Relaxed surfaces of PrBr2Cl (P21/m)

Miller indices refer to the conventional cell with roughly a = 7.7 Å, b = 4.4 Å, c = 7.8 Å, beta = 117.5°. A slab's termination, or an adsorbate's site, needn't be the most stable one. Unless it was free, the lattice is the bulk crystal's, which may come from another functional.

A (001) slab (8 Br, 4 Cl and 4 Pr atoms), relaxed in r2SCAN+rVV10:
16
Lattice="4.3833 0 0 0 7.5475 0 0 0 28.1364" pbc="T T F"
Br 3.287 2.598 7.73
Br 3.287 5.746 9.161
Pr 1.096 3.576 9.536
Cl 1.096 0.726 9.984
Cl 3.287 2.853 11.317
Pr 3.287 7.515 11.758
Br 1.096 5.397 12.032
Br 1.096 1.261 13.47
Br 3.287 6.287 14.666
Br 3.287 2.151 16.104
Pr 1.096 0.033 16.379
Cl 1.096 4.694 16.819
Cl 3.287 6.821 18.152
Pr 3.287 3.972 18.6
Br 1.096 1.802 18.976
Br 1.096 4.95 20.406

A (100) slab (8 Br, 4 Cl and 4 Pr atoms), relaxed in r2SCAN+rVV10:
16
Lattice="4.3833 0 0 0 7.7227 0 0 0 28.0714" pbc="T T F"
Br 1.096 1.117 7.777
Cl 1.096 3.999 9.392
Pr 3.287 2.006 9.625
Br 3.287 6.674 9.812
Br 1.096 1.155 11.598
Pr 1.096 5.756 11.761
Cl 3.287 3.845 11.884
Br 3.287 6.906 13.565
Br 1.096 4.204 14.506
Cl 1.096 7.264 16.187
Pr 3.287 5.354 16.311
Br 3.287 2.232 16.474
Br 1.096 4.436 18.259
Pr 1.096 1.381 18.446
Cl 3.287 7.111 18.68
Br 3.287 2.27 20.294

A (101) slab (12 Br, 6 Cl and 6 Pr atoms), relaxed in r2SCAN+rVV10:
24
Lattice="4.3833 0 0 0 12.9968 0 0 0 27.8834" pbc="T T F"
Br 3.287 5.553 7.871
Cl 1.096 2.722 8.779
Br 1.096 12.401 8.928
Pr 1.096 5.395 9.912
Pr 3.287 1.125 10.04
Br 3.287 7.434 10.774
Cl 3.287 3.849 11.048
Br 3.287 11.608 11.804
Br 1.096 1.413 12.164
Cl 1.096 9.124 12.845
Br 1.096 5.618 13.018
Pr 3.287 7.552 13.921
Pr 1.096 11.84 13.962
Br 3.287 0.777 14.866
Cl 3.287 10.268 15.038
Br 3.287 4.982 15.72
Br 1.096 7.784 16.079
Cl 1.096 2.547 16.836
Br 1.096 11.959 17.11
Pr 1.096 5.27 17.844
Pr 3.287 1 17.972
Br 3.287 6.991 18.956
Cl 3.287 3.674 19.105
Br 1.096 0.843 20.013

A (10-2) slab (12 Br, 6 Cl and 6 Pr atoms), relaxed in r2SCAN+rVV10:
24
Lattice="4.3833 0 0 0 13.523 0 0 0 27.0701" pbc="T T F"
Cl 3.287 5.758 7.832
Br 1.096 2.948 8.352
Br 1.096 13.028 8.739
Pr 1.096 5.746 9.653
Pr 3.287 1.266 9.806
Br 3.287 7.853 10.372
Br 3.287 4.098 11.033
Cl 3.287 12.56 11.644
Cl 1.096 1.541 11.699
Br 1.096 9.988 12.215
Br 1.096 6.302 12.718
Pr 3.287 8.295 13.495
Pr 1.096 12.803 13.575
Br 3.287 1.273 14.352
Br 3.287 11.11 14.855
Cl 3.287 6.033 15.371
Cl 1.096 8.537 15.427
Br 1.096 3.476 16.037
Br 1.096 13.244 16.699
Pr 1.096 6.308 17.264
Pr 3.287 1.828 17.417
Br 3.287 8.069 18.332
Br 3.287 4.626 18.718
Cl 1.096 1.817 19.238

A (20-1) slab (12 Br, 6 Cl and 6 Pr atoms), relaxed in r2SCAN+rVV10:
24
Lattice="4.3833 0 0 0 13.8167 0 0 0 27.3337" pbc="T T F"
Br 1.096 2.352 7.843
Br 3.287 13.257 8.586
Cl 3.287 9.99 8.965
Pr 3.287 2.223 9.882
Pr 1.096 11.508 9.987
Cl 1.096 4.083 10.663
Br 1.096 0.537 11.214
Br 1.096 8.879 11.576
Br 3.287 11.715 12.12
Br 3.287 6.207 12.375
Cl 3.287 2.739 12.765
Pr 1.096 4.455 13.599
Pr 3.287 9.025 13.735
Cl 1.096 10.741 14.569
Br 1.096 7.273 14.959
Br 1.096 1.765 15.214
Br 3.287 4.601 15.757
Br 3.287 12.943 16.119
Cl 3.287 9.397 16.67
Pr 3.287 1.972 17.347
Pr 1.096 11.257 17.451
Cl 1.096 3.49 18.369
Br 1.096 0.223 18.748
Br 3.287 11.129 19.49

A (10-1) slab (8 Br, 4 Cl and 4 Pr atoms), relaxed in r2SCAN+rVV10:
16
Lattice="4.3833 0 0 0 8.0182 0 0 0 27.3245" pbc="T T F"
Cl 3.287 5.145 7.765
Br 3.287 0.173 8.994
Pr 1.096 6.003 9.384
Br 1.096 2.936 9.535
Br 3.287 5.183 11.367
Pr 3.287 2.061 11.496
Br 1.096 7.949 11.795
Cl 1.096 3.162 13.062
Cl 3.287 1.014 14.263
Br 3.287 4.245 15.53
Pr 1.096 2.115 15.829
Br 1.096 7.012 15.958
Br 3.287 1.24 17.79
Pr 3.287 6.191 17.941
Br 1.096 4.003 18.33
Cl 1.096 7.049 19.56

A (001) slab (12 Br, 6 Cl and 6 Pr atoms), relaxed in r2SCAN+rVV10 with the first 10 atoms held:
24
Lattice="4.3833 0 0 0 7.5475 0 0 0 35.0379" pbc="T T F"
Br 1.096 1.261 13.455
Br 3.287 6.286 14.681
Br 3.287 2.209 16.093
Pr 1.096 0.085 16.36
Cl 1.096 4.74 16.907
Cl 3.287 6.89 18.131
Pr 3.287 3.997 18.678
Br 1.096 1.872 18.944
Br 1.096 5.343 20.356
Br 3.287 2.821 21.583
Br 3.287 2.586 7.723
Br 3.287 5.731 9.163
Pr 1.096 3.562 9.532
Cl 1.096 0.711 9.981
Cl 3.287 2.84 11.309
Pr 3.287 7.499 11.756
Br 1.096 5.384 12.037
Br 3.287 6.246 23.001
Pr 1.096 4.131 23.282
Cl 1.096 1.242 23.729
Cl 3.287 3.371 25.057
Pr 3.287 0.52 25.506
Br 1.096 5.898 25.875
Br 1.096 1.496 27.315
